Relaxed surfaces of HfMo6S14Br2I4Cl6 (C2/m)

Miller indices refer to the conventional cell with roughly a = 21.6 Å, b = 12.9 Å, c = 9.5 Å, beta = 139.3°. A slab's termination, or an adsorbate's site, needn't be the most stable one. Unless it was free, the lattice is the bulk crystal's, which may come from another functional.

A (001) slab (4 Br, 12 Cl, 2 Hf, 8 I, 12 Mo and 28 S atoms), relaxed in r2SCAN+rVV10:
66
Lattice="12.5856 0 0 -6.0106 11.0576 0 0 0 25.5367" pbc="T T F"
S 10.988 0.95 7.528
S 1.604 0.922 7.596
S 6.531 9.208 7.596
I 0.026 4.13 7.914
I 2.959 9.062 7.914
Cl 6.4 1.683 8.129
Cl 8.153 4.631 8.129
Cl 4.683 4.699 8.135
Br -2.672 9.073 8.06
S 0.071 7.441 8.388
S 10.049 1.509 9.231
Mo -0.024 1.587 9.214
Mo 5.169 10.321 9.214
S 2.49 1.441 9.333
S 6.498 8.181 9.333
Mo -4.714 10.286 9.255
Hf 6.395 3.681 9.497
S -2.45 6.034 10.044
S 2.543 5.971 10.047
S 0.104 10.329 10.044
Mo -1.273 8.24 10.143
Mo 0.044 5.885 10.152
Mo 1.425 8.209 10.152
S 12.515 0.042 10.982
Cl 4.694 2.713 11.058
Cl 8.076 2.682 11.09
Cl 6.434 5.638 11.058
Br -3.327 9.462 11.343
I -0.033 3.335 11.451
I 3.63 9.494 11.451
S -1.571 6.539 11.8
S 1.675 6.488 11.803
S 0.079 9.315 11.8
S 6.427 1.784 13.737
S 4.831 4.611 13.733
S 8.077 4.559 13.737
I 2.877 1.604 14.086
I 6.539 7.764 14.086
Br 9.834 1.636 14.193
Cl -1.569 8.417 14.446
Cl 0.073 5.461 14.479
Cl 1.812 8.386 14.479
S 0.002 -0.001 14.555
Mo 5.081 2.89 15.385
Mo 7.779 2.858 15.394
Mo 6.463 5.213 15.385
S 6.403 0.769 15.493
S 3.963 5.127 15.489
S 8.957 5.065 15.493
Hf 0.112 7.417 16.039
S 0.008 2.917 16.204
S 4.016 9.657 16.204
Mo 1.337 0.778 16.323
Mo 11.22 0.812 16.282
Mo 6.53 9.511 16.323
S -3.542 9.59 16.306
S 6.435 3.657 17.148
Cl 1.824 6.399 17.402
Cl -1.646 6.467 17.408
Cl 0.107 9.416 17.408
Br 9.179 2.026 17.477
I 3.548 2.036 17.623
I 6.481 6.968 17.623
S -0.024 1.89 17.941
S 4.903 10.176 17.941
S -4.482 10.149 18.008

A (010) slab (4 Br, 12 Cl, 2 Hf, 8 I, 12 Mo and 28 S atoms), relaxed in r2SCAN+rVV10:
66
Lattice="9.5832 0 0 2.8245 14.1787 0 0 0 27.1451" pbc="T T F"
I 6.062 3.827 7.001
I 6.346 10.352 7.001
S 2.833 5.419 7.867
S 9.575 8.76 7.867
Cl 1.722 0.314 8.61
Cl 10.685 13.864 8.61
S 1.986 3.778 8.713
S 10.421 10.401 8.713
Mo 4.357 3.813 9.031
Mo 8.051 10.365 9.031
Hf 0 0 10.279
Mo 2.638 5.431 10.346
S 4.996 5.656 10.284
Br 9.623 6.107 10.336
Br 2.785 8.071 10.336
S 7.412 8.523 10.284
Mo 9.77 8.747 10.346
S 4.054 1.886 10.407
Cl 9.106 2.421 10.387
S 5.986 2.516 10.397
S 6.422 11.663 10.397
Cl 3.302 11.758 10.387
S 8.353 12.293 10.407
Mo 4.375 3.878 11.72
Mo 8.033 10.301 11.72
Cl 1.696 0.47 12.043
S 1.994 3.819 11.996
S 10.413 10.36 11.996
Cl 10.712 13.709 12.043
S 2.809 5.477 12.829
S 9.598 8.702 12.829
I 6.555 4.974 13.176
I 5.853 9.205 13.176
I 4.441 2.116 13.969
I 7.967 12.063 13.969
S 8.186 1.613 14.316
S 4.222 12.566 14.316
S 9.001 3.27 15.149
Cl 9.3 6.62 15.102
Cl 3.108 7.559 15.102
S 3.407 10.909 15.149
Mo 6.621 3.212 15.425
Mo 5.787 10.967 15.425
S 5.009 4.573 16.748
S 6.941 5.203 16.738
S 5.467 8.975 16.738
S 7.398 9.605 16.748
Br 1.373 0.982 16.809
Mo 8.358 1.658 16.799
Cl 1.89 4.668 16.758
Cl 10.518 9.51 16.758
Mo 4.05 12.521 16.799
Br 11.035 13.197 16.809
S 6 1.434 16.861
Hf 1.412 7.089 16.866
S 6.408 12.745 16.861
Mo 6.638 3.276 18.114
Mo 5.769 10.903 18.114
S 9.009 3.312 18.432
S 3.399 10.867 18.432
Cl 9.273 6.775 18.535
Cl 3.135 7.404 18.535
S 8.163 1.67 19.279
S 4.245 12.508 19.279
I 4.934 3.263 20.144
I 7.474 10.916 20.144

A (13-1) slab (6 Br, 18 Cl, 3 Hf, 12 I, 18 Mo and 42 S atoms), relaxed in r2SCAN+rVV10 with the first 59 atoms held:
99
Lattice="14.5786 0 0 1.7974 15.604 0 0 0 31.114" pbc="T T F"
Cl 6.715 15.366 12.096
Mo 4.246 5.302 12.349
Br 1.447 9.503 12.457
I 7.063 5.046 12.627
S 14.457 0.279 12.706
S 4.831 12.677 12.775
Cl 10.766 4.919 12.886
S 15.52 12.646 12.884
S 9.443 12.631 13.091
Cl 13.819 6.642 13.381
Mo 2.869 13.841 13.512
S 7.181 1.266 13.56
Hf 13.027 4.33 13.64
S 2.517 6.438 13.56
S 8.958 2.221 13.72
S 4.294 7.394 13.721
Mo 10.404 10.423 13.768
Cl 12.235 2.017 13.899
S 3.83 11.633 14.189
Cl 0.71 3.74 14.394
S 12.331 11.617 14.396
S 8.441 11.586 14.506
S 11.597 8.38 14.574
I 4.413 3.613 14.654
Br 11.826 14.76 14.823
Mo 7.229 3.357 14.931
Cl 6.558 8.897 15.184
I 4.665 15.304 15.193
Mo 10.431 12.585 15.387
S 9.837 8.826 15.466
Mo 8.395 1.058 15.736
S 8.989 4.816 15.656
Cl 12.268 4.746 15.938
I 15.959 13.943 15.93
Mo 11.597 10.285 16.191
Br 8.798 14.486 16.299
S 7.229 5.263 16.548
I 14.413 10.03 16.469
S 10.385 2.057 16.617
S 6.495 2.025 16.726
Cl 3.538 9.902 16.728
S 0.417 2.01 16.933
Cl 6.591 11.625 17.223
Mo 8.422 3.22 17.354
S 14.532 6.249 17.402
S 9.868 11.421 17.402
Hf 5.799 9.313 17.482
S 1.73 7.205 17.562
S 11.645 12.377 17.563
Mo 3.176 15.406 17.61
Cl 5.007 7.001 17.741
S 9.384 1.012 18.032
S 3.306 0.997 18.238
Cl 8.061 8.724 18.236
S 13.995 0.965 18.348
S 4.369 13.363 18.416
I 11.764 8.596 18.496
Br 2.801 4.14 18.665
Mo 14.58 8.341 18.773
I 3.21 4.557 7.465
Cl 8.452 14.061 7.714
Cl 5.358 15.021 9.123
S 2.158 7.637 9.235
Cl 6.397 1.497 9.493
S 1.561 11.835 9.799
S 3.34 12.835 9.825
Hf 7.73 14.735 9.844
Mo 3.035 5.403 9.951
I 13.971 14.81 10.072
S 4.957 6.582 10.492
Cl 7.22 12.405 10.544
S 1.082 6.608 10.615
S 4.259 3.373 10.759
Cl 9.957 14.583 10.92
Br 4.484 9.769 10.991
Mo 1.662 13.96 11.111
I 10.71 9.72 11.256
Cl 13.739 3.832 11.383
Mo 3.086 7.595 11.537
S 2.484 3.823 11.641
S 3.435 15.42 11.779
Mo 2.846 11.669 11.897
Mo 1.408 1.979 19.221
S 2.621 13.83 19.34
S 1.764 9.842 19.472
Mo 1.175 6.05 19.575
Cl 5.055 9.814 19.775
I 7.888 3.868 19.889
Mo 4.391 15.286 20.005
Br 14.345 3.875 20.127
S 3.199 7.039 20.449
S 14.562 10.225 20.384
S 13.892 7.055 20.639
I 6.652 14.393 21.054
Mo 1.248 8.228 21.16
S 0.935 0.824 21.285
S 2.702 1.809 21.354
S 2.148 6.017 21.861
I 15.586 9.001 23.694

A (111) slab (6 Br, 18 Cl, 3 Hf, 12 I, 18 Mo and 42 S atoms), relaxed in r2SCAN+rVV10 with the first 58 atoms held:
99
Lattice="12.5856 0 0 -0.3534 16.0379 0 0 0 30.6286" pbc="T T F"
I 0.102 1.223 11.807
Cl 8.113 1.889 11.83
Cl 4.708 1.859 11.871
S 6.217 8.83 11.91
Mo 1.426 5.872 12.236
Mo 11.31 5.85 12.267
S 1.435 14.215 12.715
S 10.783 14.185 12.756
Br 3.472 7.463 12.866
S 2.601 3.806 13.01
I 9.108 7.538 12.969
Cl 6.095 15.203 13.018
S 10.196 3.762 13.069
Mo 0.107 3.711 13.177
S 0.077 7.515 13.34
Hf 6.433 1.552 13.592
S -0.151 11.627 13.844
Mo -0.181 15.431 14.006
S 2.316 15.38 14.114
Cl 6.417 3.94 14.165
I 3.404 11.604 14.214
S 9.911 15.336 14.173
Br 9.04 11.679 14.318
S 1.729 4.958 14.428
S 11.077 4.927 14.468
Mo 1.202 13.292 14.916
Mo 11.086 13.27 14.948
Cl 8.158 1.246 15.312
S 6.295 10.312 15.273
Cl 4.752 1.216 15.353
I 0.178 1.881 15.377
S 6.272 13.617 15.66
S -0.124 11.388 15.853
I 6.323 7.086 16.137
Cl 10.929 7.722 16.201
Cl 1.749 7.752 16.16
S -0.147 14.694 16.24
Mo 4.946 11.714 16.597
Mo 7.647 11.736 16.566
S 8.01 4.041 17.045
S 4.772 4.01 17.086
Br 9.694 13.327 17.196
Cl 0.084 5.028 17.348
S 8.823 9.67 17.34
I 2.744 13.401 17.299
S 3.832 9.625 17.399
Mo 6.329 9.575 17.508
S 6.299 13.378 17.67
Hf 0.069 7.416 17.922
S 6.424 1.453 18.174
Mo 6.394 5.256 18.336
S 8.891 5.206 18.445
I 9.979 1.43 18.544
S 3.9 5.161 18.503
Cl 0.053 9.803 18.496
Br 3.029 1.504 18.648
S 4.713 10.79 18.798
S 7.951 10.821 18.758
Cl 1.621 11.828 7.965
Cl 10.568 11.878 7.987
S 4.588 8.347 8.425
S 7.77 8.359 8.383
Cl 12.337 9.037 8.717
Hf -0.195 11.385 9.421
S 6.209 5.761 9.515
Mo 6.191 9.554 9.705
S 3.663 9.459 9.847
S 8.714 9.485 9.787
I 9.774 5.751 9.88
Br 2.814 5.826 9.986
I 6.183 12.168 10.062
Cl -0.193 13.729 10.227
Mo 4.86 7.399 10.615
Mo 7.568 7.413 10.585
S 0.073 4.448 10.945
S 0.043 7.753 11.33
Cl 1.496 10.908 11.299
Cl 10.745 10.898 11.334
S 6.231 5.496 11.514
Mo 7.778 3.124 19.247
Mo 5.075 3.102 19.278
S 0.278 0.127 19.448
Cl 1.806 7.074 19.635
Cl 10.973 7.027 19.684
I 6.381 7.739 19.702
S 0.265 3.438 20.024
S 6.452 1.233 20.198
S 6.428 4.526 20.575
Mo 1.635 1.489 20.822
Mo 11.524 1.472 20.859
I -0.035 12.702 21.091
S 2.451 15.394 21.396
Br 3.651 3.084 21.529
S 10.047 15.371 21.47
I 9.35 3.164 21.634
Mo -0.042 15.3 21.587
S 0.294 3.064 22.019
S 1.954 0.362 22.936
S 11.283 0.346 22.986

A (11-2) slab (6 Br, 18 Cl, 3 Hf, 12 I, 18 Mo and 42 S atoms), relaxed in r2SCAN+rVV10 with the first 52 atoms held:
99
Lattice="12.5856 0 0 -5.7995 19.4572 0 0 0 29.2773" pbc="T T F"
S 0.161 7.601 11.978
S 4.117 9.946 12.004
S 9.108 9.874 12.018
Mo 6.613 10.056 11.957
Cl 2.079 13.317 12.014
Cl -1.327 13.367 12.003
S 1.719 3.401 12.427
S 11.067 3.452 12.417
Br 9.324 6.36 12.927
S 0.573 17.798 12.866
I 3.688 6.346 13.054
S 6.579 8.016 13.129
Hf 0.353 11.94 13.09
S 6.713 15.865 13.052
I -2.982 17.534 13.126
S 0.134 6.082 13.314
Br 3.968 17.52 13.254
S 4.787 1.022 13.754
S 8.025 0.972 13.763
Cl 2.034 10.514 14.177
Cl -1.372 10.563 14.166
Mo 6.679 13.824 14.224
S -3.41 13.934 14.176
S 4.185 14.007 14.162
S 0.546 16.279 14.203
Cl 0.127 1.554 14.638
I 6.608 10.994 14.639
Mo -0.779 18.322 14.776
Mo 1.921 18.284 14.785
Mo -4.524 16.024 14.974
Mo 5.361 16.062 14.965
I 6.473 3.895 15.111
Cl 0.369 13.334 15.111
Mo 6.402 1.065 15.526
S 6.736 18.067 15.547
S 8.897 0.882 15.588
S 3.906 0.955 15.573
Cl 1.867 4.325 15.583
Cl 11.047 4.375 15.572
S 5.057 13.917 15.986
S 8.294 13.867 15.996
S 0.362 8.807 16.435
Br 3.314 16.826 16.496
S 6.502 6.873 16.621
I -2.322 16.812 16.623
Hf 0.142 2.949 16.659
I 9.393 8.543 16.696
S 0.569 18.481 16.698
Br 3.757 8.529 16.823
S 6.709 16.548 16.883
S 2.014 11.437 17.332
S -1.224 11.487 17.323
Cl 6.329 0.344 7.685
Cl 8.05 3.277 8.584
Cl 4.747 3.374 8.608
S 6.582 7.36 9.296
I 0.083 1.049 9.404
Hf 6.364 1.778 9.532
S 0.137 5.293 9.467
I 3.023 7.076 9.562
Br 9.965 7.037 9.685
S 4.998 10.004 10.192
S 8.236 9.95 10.203
S 2.618 3.474 10.61
S 10.183 3.534 10.596
S 6.549 5.795 10.588
Cl 8.079 0.433 10.71
Cl 4.581 0.49 10.686
Mo 0.107 3.334 10.708
Cl 0.353 10.537 11.122
Mo 5.232 7.847 11.206
Mo 7.929 7.805 11.215
Mo -1.213 5.585 11.391
Mo 1.484 5.552 11.401
I 6.666 12.892 11.549
Cl 6.384 3.172 11.772
S 3.954 5.002 17.739
Cl 1.827 1.579 17.768
Cl 10.984 1.645 17.758
Mo 6.471 4.828 17.779
S 8.987 4.92 17.755
S 0.34 7.268 17.76
I 6.415 2.018 18.206
Mo -0.985 9.308 18.341
Mo 1.707 9.275 18.35
Mo 7.861 7.024 18.525
Mo 5.145 7.067 18.516
Cl 0.149 4.43 18.656
S 6.533 9.093 19.056
Mo 0.39 11.517 19.071
S 2.87 11.315 19.177
S -2.093 11.375 19.163
S 4.86 4.929 19.547
S 8.07 4.874 19.559
Br 3.088 7.806 20.053
I 10.09 7.755 20.172
S 0.36 9.539 20.279
S 6.504 7.599 20.417
I 0.409 13.536 20.796

A (21-1) slab (6 Br, 18 Cl, 3 Hf, 12 I, 18 Mo and 42 S atoms), relaxed in r2SCAN+rVV10 with the first 59 atoms held:
99
Lattice="14.4573 0 0 -1.8723 15.9322 0 0 0 30.9449" pbc="T T F"
Cl 11.806 15.494 12.074
Mo 11.209 9.843 12.356
I 8.284 5.509 12.486
S 6.706 14.9 12.605
S 11.758 2.153 12.734
Br -0.63 10.062 12.656
S 7.866 2.212 12.815
Cl 3.094 10.171 12.805
S 1.834 2.356 13.013
Cl 6.135 8.426 13.304
Mo 9.78 0.996 13.443
S 9.466 8.71 13.546
S -0.522 13.737 13.456
Hf 5.356 10.738 13.582
S 1.246 12.766 13.617
Mo 2.805 4.548 13.72
S 11.235 7.74 13.708
Cl 4.578 13.05 13.859
S 10.751 3.188 14.151
S 4.719 3.332 14.348
S 0.827 3.391 14.429
Cl 7.618 11.305 14.358
Br 11.343 11.414 14.507
S 4.006 6.576 14.558
I 4.301 0.035 14.677
Mo -0.496 11.634 14.808
Cl 13.364 5.983 15.089
I 9.658 15.386 15.102
Mo 2.805 2.364 15.316
S 2.238 6.127 15.433
S 1.246 10.155 15.524
Mo 0.68 13.918 15.642
I 8.284 0.896 15.856
Cl 4.578 10.3 15.869
Mo 3.98 4.649 16.15
I 1.055 0.315 16.28
S -0.522 9.706 16.4
Br 6.598 4.868 16.451
S 2.657 12.891 16.529
Cl 10.323 4.977 16.6
S -1.235 12.951 16.61
S 7.191 13.095 16.807
Cl 13.364 3.232 17.098
Mo 0.68 11.734 17.237
S 2.238 3.516 17.341
S 6.706 8.543 17.25
Hf 12.585 5.544 17.376
S 8.475 7.572 17.412
S 4.006 2.546 17.502
Mo 8.161 15.286 17.515
Cl 11.806 7.856 17.654
S 1.65 13.926 17.945
S 10.075 14.07 18.142
Cl 0.39 6.111 18.153
S 6.183 14.129 18.223
Br 4.114 6.22 18.302
S 11.235 1.382 18.353
I 9.658 10.773 18.472
Mo 6.733 6.44 18.602
I 10.216 10.624 7.47
Cl 0.907 0.852 7.669
Cl 10.42 15.776 9.103
S 9.144 7.536 9.208
Cl -1.159 13.757 9.468
S 8.519 3.063 9.743
Hf 0.209 0.177 9.807
S 10.29 2.047 9.774
Mo 10.017 9.762 9.947
Br 6.503 0.173 10.036
Cl 14.1 2.515 10.47
S 11.93 8.574 10.497
S 8.052 8.559 10.579
S 11.239 11.784 10.781
Cl 2.423 0.394 10.885
I 11.572 5.234 10.929
Mo 8.592 0.919 11.03
I 3.134 5.28 11.219
Cl 6.1 11.26 11.34
Mo 10.045 7.558 11.519
S 9.458 11.332 11.646
S 8.472 15.369 11.693
Mo 9.788 3.192 11.856
Mo 8.158 13.086 19.1
S 9.483 0.909 19.262
S 8.489 4.934 19.298
Mo 7.908 8.722 19.428
Cl 11.809 5.022 19.654
I 0.12 11.064 19.76
Mo 9.361 15.364 19.922
I 6.373 11.045 20.017
S 6.703 4.537 20.195
S 9.921 7.723 20.322
S 6.033 7.712 20.47
Br 13.324 0.205 20.921
Mo 7.96 6.531 20.999
S 9.435 13.215 21.247
S 7.68 14.223 21.172
S 8.851 8.736 21.726
I 7.697 5.738 23.523

A (110) slab (4 Br, 12 Cl, 2 Hf, 8 I, 12 Mo and 28 S atoms), relaxed in r2SCAN+rVV10 with the first 37 atoms held:
66
Lattice="9.5832 0 0 1.4123 9.5726 0 0 0 34.4317" pbc="T T F"
Mo 5.797 2.904 12.736
Mo 4.045 4.959 12.774
S 3.417 2.65 12.862
S 6.378 5.172 12.968
S 1.453 9.077 13.141
I 5.877 0.077 13.173
Br 1.458 5.442 13.213
Br 4.191 6.915 14.549
I 7.943 2.707 14.588
S 4.196 3.28 14.62
S 8.854 7.184 14.793
S 0.82 0.134 14.899
Mo 1.604 7.398 14.987
Mo 9.435 9.452 15.026
S 1.453 5.723 16.837
S 7.796 9.518 16.911
Cl 3.326 0.074 17.028
Mo 9.435 7.635 17.028
Cl 1.115 2.665 17.078
S 8.301 0.424 17.345
S 2.232 7.534 17.294
I 7.29 5.811 17.404
Cl 4.534 3.336 17.688
Hf 2.825 1.856 18.644
Cl 1.115 0.376 19.601
S 6.931 3.288 19.944
I 9.355 7.474 19.885
S 4.829 5.75 19.995
Cl 4.534 1.047 20.21
Cl 2.324 3.638 20.261
Mo 7.21 5.649 20.26
S 8.848 3.766 20.378
S 5.608 7.562 20.452
Mo 7.21 3.832 22.263
Mo 5.457 5.887 22.302
S 4.829 3.578 22.389
S 7.79 6.1 22.496
Cl 3.474 8.606 8.11
Cl 9.174 1.744 8.164
Cl 2.938 2.303 8.833
I 7.443 6.236 9.343
Hf 1.211 0.707 9.546
S 5.538 2.408 10.369
S 3.426 4.828 10.441
Cl 10.486 8.693 10.381
Mo 5.792 4.754 10.739
S 7.45 2.884 10.919
S 4.185 6.646 10.98
Cl 4.284 9.539 11.349
Cl 0.668 2.365 11.424
I 7.295 0.988 22.54
Br 2.844 6.374 22.594
S 1.483 0.457 22.666
Br 5.528 7.818 24.112
S 10.147 8.024 24.124
I 9.323 3.578 24.159
S 5.617 4.212 24.152
Mo 2.9 8.233 24.431
Mo 9.327 0.718 24.468
S 2.121 0.961 24.534
S 2.58 6.448 26.126
S 7.55 0.657 26.196
Mo 10.614 8.379 26.363
S 3.371 8.196 26.807
S 9.415 1.136 26.855
I 9.197 7.143 28.284

A (110) slab (4 Br, 12 Cl, 2 Hf, 8 I, 12 Mo and 28 S atoms), relaxed in r2SCAN+rVV10 with the first 37 atoms held:
66
Lattice="9.5832 0 0 1.4123 9.5726 0 0 0 34.4317" pbc="T T F"
Mo 5.797 2.904 12.736
Mo 4.045 4.959 12.774
S 3.417 2.65 12.862
S 6.378 5.172 12.968
S 1.453 9.077 13.141
I 5.877 0.077 13.173
Br 1.458 5.442 13.213
Br 4.191 6.915 14.549
I 7.943 2.707 14.588
S 4.196 3.28 14.62
S 8.854 7.184 14.793
S 0.82 0.134 14.899
Mo 1.604 7.398 14.987
Mo 9.435 9.452 15.026
S 1.453 5.723 16.837
S 7.796 9.518 16.911
Cl 3.326 0.074 17.028
Mo 9.435 7.635 17.028
Cl 1.115 2.665 17.078
S 8.301 0.424 17.345
S 2.232 7.534 17.294
I 7.29 5.811 17.404
Cl 4.534 3.336 17.688
Hf 2.825 1.856 18.644
Cl 1.115 0.376 19.601
S 6.931 3.288 19.944
I 9.355 7.474 19.885
S 4.829 5.75 19.995
Cl 4.534 1.047 20.21
Cl 2.324 3.638 20.261
Mo 7.21 5.649 20.26
S 8.848 3.766 20.378
S 5.608 7.562 20.452
Mo 7.21 3.832 22.263
Mo 5.457 5.887 22.302
S 4.829 3.578 22.389
S 7.79 6.1 22.496
Cl 3.465 8.61 8.104
Cl 9.178 1.751 8.16
Cl 2.938 2.308 8.819
I 7.449 6.23 9.351
Hf 1.215 0.714 9.545
S 5.531 2.399 10.376
S 3.429 4.823 10.44
Cl 10.481 8.709 10.377
Mo 5.794 4.743 10.74
S 7.446 2.869 10.914
S 4.185 6.642 10.976
Cl 4.286 9.54 11.345
Cl 0.675 2.382 11.415
I 7.294 0.988 22.545
Br 2.844 6.373 22.598
S 1.484 0.456 22.667
Br 5.53 7.817 24.113
S 10.148 8.025 24.133
I 9.325 3.579 24.157
S 5.617 4.213 24.152
Mo 2.902 8.234 24.434
Mo 9.33 0.72 24.471
S 2.124 0.963 24.534
S 2.583 6.453 26.134
S 7.557 0.662 26.203
Mo 10.622 8.386 26.37
S 3.381 8.202 26.808
S 9.424 1.145 26.857
I 9.259 7.206 28.366

A (51-1) slab (6 Br, 18 Cl, 3 Hf, 12 I, 18 Mo and 42 S atoms), relaxed in r2SCAN+rVV10 with the first 59 atoms held:
99
Lattice="14.5786 0 0 -1.5516 15.9666 0 0 0 30.7698" pbc="T T F"
Cl 12.235 15.589 12.092
Mo 11.474 9.938 12.265
I 8.485 5.629 12.428
I -0.288 10.136 12.586
S 7.181 15.058 12.723
S 11.936 2.249 12.79
Cl 3.415 10.351 12.779
S 8.046 2.346 12.851
S 1.969 2.54 12.921
Cl 6.435 8.592 13.328
S -0.121 13.969 13.441
Mo 9.946 1.13 13.513
S 9.714 8.845 13.472
Mo 2.958 4.738 13.588
Hf 5.676 10.917 13.551
S 1.638 12.99 13.629
S 11.474 7.865 13.66
Cl 4.918 13.242 13.773
S 10.935 3.327 14.18
S 4.858 3.522 14.251
S 0.968 3.619 14.311
Cl 7.938 11.483 14.322
S 4.171 6.776 14.378
I 11.641 11.698 14.515
I 4.419 0.239 14.673
Mo -0.122 11.896 14.836
Cl 13.696 6.245 15.01
Br 10.029 15.703 15.096
Mo 2.93 2.594 15.23
S 2.394 6.363 15.254
S 1.608 10.422 15.602
Mo 1.071 14.191 15.626
Br 8.552 1.082 15.76
Cl 4.884 10.539 15.846
Mo 4.124 4.889 16.02
I 1.134 0.579 16.183
I 6.94 5.087 16.341
Cl 10.643 5.302 16.534
S -0.169 10.009 16.478
S 3.034 13.166 16.545
S -0.856 13.263 16.606
S 7.645 13.458 16.676
Cl 13.663 3.543 17.083
S 2.363 3.795 17.227
S 7.106 8.92 17.196
Hf 12.904 5.868 17.305
Mo 1.044 12.047 17.268
Mo 8.634 15.655 17.343
S 4.123 2.816 17.415
S 8.866 7.94 17.384
Cl 12.146 8.192 17.528
S 2.033 14.244 17.935
S 10.534 14.439 18.005
S 11.399 1.727 18.133
Cl 0.587 6.433 18.077
S 6.644 14.536 18.066
I 4.29 6.649 18.27
I 10.095 11.156 18.428
Mo 7.106 6.847 18.591
Br 10.575 10.5 7.535
Cl 0.96 0.715 7.668
Cl 10.902 15.709 9.089
S 9.387 7.579 9.157
Cl -0.778 13.734 9.633
Hf 0.218 0.134 9.818
S 10.498 2.078 9.833
S 8.735 3.099 9.754
Mo 10.296 9.813 9.848
I 6.491 0.186 10.06
Cl 14.214 2.491 10.395
S 12.19 8.618 10.437
S 8.315 8.654 10.505
S 11.532 11.847 10.646
Cl 2.433 0.407 10.912
I 11.789 5.291 10.921
Mo 8.774 0.998 11.102
Br 3.327 5.337 11.264
Cl 6.422 11.378 11.297
Mo 10.288 7.646 11.471
S 9.74 11.423 11.506
S 8.96 15.484 11.816
Mo 9.982 3.284 11.877
S 9.635 1.297 19.04
Mo 8.605 13.497 18.978
S 8.839 5.34 19.341
Mo 8.304 9.136 19.377
Cl 12.125 5.403 19.596
Br 0.522 11.496 19.613
Mo 9.82 15.787 19.747
I 6.797 11.49 19.924
S 7.041 4.98 20.227
S 10.294 8.124 20.299
S 6.41 8.171 20.427
I 13.63 0.691 20.816
Mo 8.315 6.979 20.999
S 8.125 14.688 21.022
S 9.875 13.676 21.12
S 9.245 9.189 21.679
Br 7.992 6.333 23.344

A (201) slab (6 Br, 18 Cl, 3 Hf, 12 I, 18 Mo and 42 S atoms), relaxed in r2SCAN+rVV10 with the first 50 atoms held:
99
Lattice="12.8648 0 0 -6.4324 19.1172 0 0 0 29.1404" pbc="T T F"
S 0 1.627 12.027
Cl -4.729 15.063 12.048
Cl 4.729 15.063 12.048
Mo 0 18.226 12.026
S -2.496 18.367 12.079
S 2.496 18.367 12.079
S -1.617 5.81 12.392
S 1.617 5.81 12.392
S 6.432 10.679 12.868
S 0 12.679 13.046
I 3.576 2.895 13.055
I 9.289 2.895 13.055
Hf 6.432 16.482 13.103
S 6.432 1.169 13.159
I -2.856 10.952 13.151
I 2.856 10.952 13.151
S 0 3.168 13.338
S 4.816 8.038 13.813
S 8.049 8.038 13.813
S -2.496 14.597 14.126
S 2.496 14.597 14.126
S 6.432 12.22 14.178
Mo 0 14.739 14.179
Cl -4.729 17.902 14.158
Cl 4.729 17.902 14.158
Br 0 17.383 14.533
Cl 0 7.623 14.608
Mo 5.08 10.21 14.792
Mo 7.785 10.21 14.792
Mo -1.352 12.537 14.967
Mo 1.352 12.537 14.967
Br 6.432 5.365 15.226
Cl 6.432 15.125 15.152
Cl 1.703 4.845 15.601
Cl 11.162 4.845 15.601
Mo 6.432 8.009 15.58
S 3.937 8.15 15.633
S 8.928 8.15 15.633
S 0 10.527 15.581
S -1.617 14.71 15.946
S 1.617 14.71 15.946
S 0 0.462 16.422
S 6.432 2.461 16.6
I -3.576 11.795 16.608
I 3.576 11.795 16.608
I 3.576 0.735 16.705
I 9.289 0.735 16.705
Hf 0 6.265 16.656
S 6.432 10.069 16.713
S 0 12.068 16.891
Cl 6.432 8.69 7.745
Cl 4.779 5.715 8.676
Cl 8.086 5.715 8.676
S 6.432 1.752 9.311
Br 0 7.858 9.281
S 0 3.882 9.477
I 2.871 2.08 9.59
I 9.994 2.08 9.59
Hf 6.432 7.265 9.6
S -1.618 18.265 10.267
S 1.618 18.265 10.267
S 6.432 3.334 10.586
S 2.515 5.696 10.578
S 10.35 5.696 10.578
Mo 0 5.866 10.673
Cl 4.68 8.598 10.751
Cl 8.184 8.598 10.751
Cl 6.432 17.849 11.11
Mo 5.083 1.321 11.237
Mo 7.782 1.321 11.237
Mo 1.352 3.646 11.41
Mo 11.513 3.646 11.41
Br 0 15.578 11.686
Cl 6.432 5.895 11.842
S -4.784 16.921 17.289
S 4.784 16.921 17.289
S 3.913 4.388 17.69
S 8.951 4.388 17.69
Mo 6.432 4.522 17.719
Cl -1.707 7.639 17.725
Cl 1.707 7.639 17.725
S 0 1.99 17.756
Br 6.432 7.14 18.09
Mo -5.081 19.083 18.325
Mo 5.081 19.083 18.325
Mo 5.073 2.317 18.505
Mo 7.791 2.317 18.505
Cl 0 4.829 18.68
Mo 6.432 16.851 19.02
S 6.432 0.286 19.077
S -3.95 17.025 19.145
S 3.95 17.025 19.145
S 4.827 4.482 19.492
S 8.038 4.482 19.492
I 2.847 1.55 20.154
I 10.018 1.55 20.154
S 6.432 18.816 20.254
S 6.432 1.8 20.414
Br 6.432 15.019 20.648
